Relaxed structures: Cmc21 HfGeTe4(010) on Fd-3m MgAl2O4(110)

2 cells of HfGeTe4(010) on 2 of MgAl2O4(110), with [100] along [001]; the film is strained by +3.3% and +1.3% in the plane and −1.8% along its normal. The learned potential PET-MAD placed the film on the substrate, for up to three pairs of terminations. DFT then relaxed up to 6 Å on each side of the interface, with the rest of the substrate held and the rest of the film rigid, and the same atoms of each slab alone.

The interface (56 Al, 12 Ge, 12 Hf, 28 Mg, 112 O and 48 Te atoms), relaxed in r2SCAN+rVV10:
268
Lattice="0 8.0617 0 -11.401 0 0 0 0 57.6" pbc="T T F"
O -7.704 4.549 6.682
O -2.004 4.549 6.682
O -8.472 1.198 6.888
O -2.772 1.198 6.888
Al -8.395 3.001 7.015
Al -2.694 3.001 7.015
O -9.925 2.97 7.945
O -4.225 2.97 7.945
Mg -5.924 4.125 7.934
Mg -0.223 4.125 7.934
Mg -8.451 5.984 7.881
Mg -2.751 5.984 7.881
O -9.999 7.169 8.091
O -4.298 7.169 8.091
Al -9.83 0.89 8.162
Al -4.129 0.89 8.162
O -7.023 7.204 8.198
O -1.322 7.204 8.198
Al -7.235 0.88 8.303
Al -1.535 0.88 8.303
O -7.191 2.736 8.347
O -1.491 2.736 8.347
O -11.335 0.906 9.222
O -5.634 0.906 9.222
Al -11.342 6.991 9.374
Al -5.642 6.991 9.374
O -8.62 1.151 9.504
O -2.92 1.151 9.504
Al -8.533 3.035 9.649
Al -2.833 3.035 9.649
O -8.538 4.902 9.63
O -2.838 4.902 9.63
O -11.397 5.119 9.602
O -5.697 5.119 9.602
Mg -11.393 1.99 10.886
Mg -5.693 1.99 10.886
O -9.838 3.14 10.944
O -4.138 3.14 10.944
Al -9.982 5.048 10.91
Al -4.281 5.048 10.91
Al -7.115 5.063 10.924
Al -1.414 5.063 10.924
O -10.142 6.923 10.915
O -6.945 6.942 10.935
O -4.442 6.923 10.915
O -1.244 6.942 10.935
O -7.262 3.13 10.995
O -1.561 3.13 10.995
Mg -8.552 7.974 10.989
Mg -2.851 7.974 10.989
O -8.551 4.93 12.198
O -2.85 4.93 12.198
O -5.7 5.147 12.198
O 0 5.147 12.198
Al -8.551 3.023 12.351
Al -2.85 3.023 12.351
Al -5.7 7.054 12.351
Al 0 7.054 12.351
O -5.7 0.899 12.504
O 0 0.899 12.504
O -8.551 1.116 12.504
O -2.85 1.116 12.504
Al -9.976 1.008 13.776
Al -7.126 1.008 13.776
Al -4.275 1.008 13.776
Al -1.425 1.008 13.776
O -9.823 2.915 13.776
O -7.279 2.915 13.776
O -4.122 2.915 13.776
O -1.578 2.915 13.776
Mg -5.7 4.031 13.776
Mg 0 4.031 13.776
Mg -8.551 6.046 13.776
Mg -2.85 6.046 13.776
O -10.129 7.162 13.776
O -6.972 7.162 13.776
O -4.429 7.162 13.776
O -1.272 7.162 13.776
O -5.7 0.899 15.048
O 0 0.899 15.048
O -8.551 1.116 15.048
O -2.85 1.116 15.048
Al -8.551 3.023 15.201
Al -2.85 3.023 15.201
Al -5.7 7.054 15.201
Al 0 7.054 15.201
O -8.551 4.93 15.354
O -2.85 4.93 15.354
O -5.7 5.147 15.354
O 0 5.147 15.354
Mg -8.551 0 16.626
Mg -2.85 0 16.626
Mg -5.7 2.015 16.626
Mg 0 2.015 16.626
O -9.823 3.131 16.626
O -7.279 3.131 16.626
O -4.122 3.131 16.626
O -1.578 3.131 16.626
Al -9.976 5.039 16.626
Al -7.126 5.039 16.626
Al -4.275 5.039 16.626
Al -1.425 5.039 16.626
O -10.129 6.946 16.626
O -6.972 6.946 16.626
O -4.429 6.946 16.626
O -1.272 6.946 16.626
O -8.551 4.93 17.898
O -2.85 4.93 17.898
O -5.7 5.147 17.898
O 0 5.147 17.898
Al -8.551 3.023 18.051
Al -2.85 3.023 18.051
Al -5.7 7.054 18.051
Al 0 7.054 18.051
O -5.7 0.899 18.205
O 0 0.899 18.205
O -8.551 1.116 18.205
O -2.85 1.116 18.205
Al -9.976 1.008 19.477
Al -7.126 1.008 19.477
Al -4.275 1.008 19.477
Al -1.425 1.008 19.477
O -9.823 2.915 19.477
O -7.279 2.915 19.477
O -4.122 2.915 19.477
O -1.578 2.915 19.477
Mg -5.7 4.031 19.477
Mg 0 4.031 19.477
Mg -8.551 6.046 19.477
Mg -2.85 6.046 19.477
O -10.129 7.162 19.477
O -6.972 7.162 19.477
O -4.429 7.162 19.477
O -1.272 7.162 19.477
O -5.7 0.899 20.748
O 0 0.899 20.748
O -8.551 1.116 20.748
O -2.85 1.116 20.748
Al -8.551 3.023 20.902
Al -2.85 3.023 20.902
Al -5.7 7.054 20.902
Al 0 7.054 20.902
O -8.551 4.93 21.055
O -2.85 4.93 21.055
O -5.7 5.147 21.055
O 0 5.147 21.055
Mg -5.698 2.017 22.345
O -9.845 3.14 22.312
O -7.274 3.134 22.257
O -4.128 3.144 22.316
O -1.564 3.139 22.32
Al -4.282 5.049 22.338
Al -9.973 5.055 22.334
Al -7.119 5.054 22.33
Al -1.422 5.063 22.333
O -10.154 6.935 22.341
O -6.948 6.933 22.309
O -4.435 6.924 22.321
O -1.246 6.948 22.332
Mg -8.553 7.968 22.256
Mg -2.85 7.996 22.286
Mg -11.399 1.98 22.357
Al -8.534 3.021 23.623
O -8.54 4.906 23.622
O -2.85 4.923 23.638
O -11.398 5.12 23.633
O -5.698 5.113 23.637
O -8.619 1.126 23.74
Al -2.864 3.063 23.681
O -2.866 1.179 23.779
Al -5.666 6.989 23.844
O -5.648 0.883 23.949
Al -11.368 6.995 23.898
O -11.366 0.972 24.08
Al -7.223 0.869 24.916
O -7.144 2.718 24.882
Al -4.167 0.891 25.034
Al -1.54 0.915 25.036
O -7.027 7.199 25.036
Al -9.821 0.885 25.109
O -1.583 2.851 25.127
Mg -0.001 3.951 25.141
O -10.005 7.167 25.144
O -4.341 7.186 25.11
O -1.357 7.207 25.073
O -9.775 2.93 25.202
O -4.27 2.899 25.224
Mg -5.912 4.143 25.322
Mg -2.844 6.019 25.346
Mg -8.445 5.985 25.378
Al -8.303 2.986 26.247
O -2.875 1.143 26.384
O -8.414 1.184 26.354
Al -2.916 2.969 26.399
O -7.619 4.549 26.528
O -2.702 4.662 26.82
Te -0.629 4.816 27.81
Te -0.425 0.749 27.853
Te -9.533 4.761 29.22
Te -9.504 0.718 29.28
Te -3.275 6.808 29.345
Te -3.256 2.74 29.406
Hf -0.191 2.779 29.979
Hf -0.211 6.774 29.987
Te -6.798 2.751 31.046
Te -6.795 6.789 31.045
Ge -3.72 0.692 31.131
Ge -3.737 4.817 31.094
Ge -9.425 2.765 31.848
Te -1.107 0.747 31.937
Te -1.133 4.78 31.935
Ge -9.421 6.768 31.851
Hf -5.911 0.74 33.015
Hf -5.911 4.769 33.006
Te -8.944 0.737 33.571
Te -8.944 4.768 33.571
Te -3.831 2.745 33.863
Te -3.831 6.775 33.863
Te -6.237 2.762 35.169
Te -6.237 6.793 35.169
Te -0.534 2.773 35.78
Te -0.534 6.804 35.78
Te -9.531 2.727 37.089
Te -9.531 6.758 37.089
Te -3.247 0.748 37.382
Te -3.247 4.778 37.382
Hf -0.209 0.753 37.928
Hf -0.209 4.784 37.928
Te -6.787 0.752 38.998
Te -6.787 4.782 38.998
Ge -3.694 2.748 39.113
Ge -3.694 6.779 39.113
Ge -9.394 0.718 39.791
Ge -9.394 4.749 39.791
Te -1.083 2.77 39.904
Te -1.083 6.801 39.904
Hf -5.905 2.767 40.972
Hf -5.905 6.797 40.972
Te -8.944 2.753 41.52
Te -8.944 6.784 41.52
Te -3.831 0.729 41.812
Te -3.831 4.76 41.812
Te -6.237 0.747 43.118
Te -6.237 4.778 43.118
Te -0.534 0.757 43.73
Te -0.534 4.788 43.73
Te -9.531 0.712 45.039
Te -9.531 4.742 45.039
Te -3.247 2.763 45.331
Te -3.247 6.794 45.331
Hf -0.209 2.768 45.878
Hf -0.209 6.799 45.878
Te -6.781 2.76 46.891
Te -6.781 6.79 46.891
Ge -3.676 0.749 47.058
Ge -3.676 4.78 47.058
Ge -9.383 2.753 47.707
Ge -9.383 6.784 47.707
Te -1.085 0.749 47.859
Te -1.085 4.78 47.859
Hf -5.891 0.743 48.872
Hf -5.891 4.774 48.872
Te -8.954 0.737 49.44
Te -8.954 4.768 49.44
Te -3.839 2.757 49.777
Te -3.839 6.788 49.777
Te -6.297 2.758 50.978
Te -6.297 6.789 50.978

The strained slab of Cmc21 HfGeTe4(010) alone (12 Ge, 12 Hf and 48 Te atoms), relaxed in r2SCAN+rVV10:
72
Lattice="0 8.0617 0 -11.401 0 0 0 0 38.4" pbc="T T F"
Te -0.608 0.733 7.635
Te -0.608 4.764 7.635
Te -9.564 0.732 8.847
Te -9.564 4.763 8.847
Te -3.252 2.746 9.176
Te -3.252 6.777 9.176
Hf -0.209 2.748 9.756
Hf -0.209 6.779 9.756
Te -6.796 2.748 10.792
Te -6.796 6.779 10.792
Ge -3.721 0.73 10.905
Ge -3.721 4.761 10.905
Ge -9.411 2.748 11.594
Ge -9.411 6.779 11.594
Te -1.108 0.734 11.726
Te -1.108 4.765 11.726
Hf -5.913 0.732 12.766
Hf -5.913 4.763 12.766
Te -8.956 0.732 13.321
Te -8.956 4.763 13.321
Te -3.844 2.739 13.612
Te -3.844 6.77 13.612
Te -6.25 2.757 14.919
Te -6.25 6.787 14.919
Te -0.547 2.767 15.53
Te -0.547 6.798 15.53
Te -9.544 2.721 16.839
Te -9.544 6.752 16.839
Te -3.26 0.742 17.132
Te -3.26 4.773 17.132
Hf -0.222 0.747 17.678
Hf -0.222 4.778 17.678
Te -6.8 0.746 18.748
Te -6.8 4.777 18.748
Ge -3.707 2.743 18.863
Ge -3.707 6.774 18.863
Ge -9.407 0.713 19.541
Ge -9.407 4.744 19.541
Te -1.096 2.765 19.654
Te -1.096 6.795 19.654
Hf -5.918 2.761 20.722
Hf -5.918 6.792 20.722
Te -8.956 2.747 21.27
Te -8.956 6.778 21.27
Te -3.844 0.724 21.562
Te -3.844 4.754 21.562
Te -6.25 0.741 22.868
Te -6.25 4.772 22.868
Te -0.547 0.752 23.48
Te -0.547 4.783 23.48
Te -9.544 0.706 24.789
Te -9.544 4.737 24.789
Te -3.26 2.757 25.082
Te -3.26 6.788 25.082
Hf -0.222 2.763 25.628
Hf -0.222 6.793 25.628
Te -6.794 2.754 26.641
Te -6.794 6.785 26.641
Ge -3.689 0.743 26.808
Ge -3.689 4.774 26.808
Ge -9.396 2.748 27.457
Ge -9.396 6.778 27.457
Te -1.098 0.743 27.609
Te -1.098 4.774 27.609
Hf -5.904 0.738 28.622
Hf -5.904 4.769 28.622
Te -8.967 0.731 29.189
Te -8.967 4.762 29.189
Te -3.852 2.752 29.527
Te -3.852 6.782 29.527
Te -6.31 2.752 30.728
Te -6.31 6.783 30.728
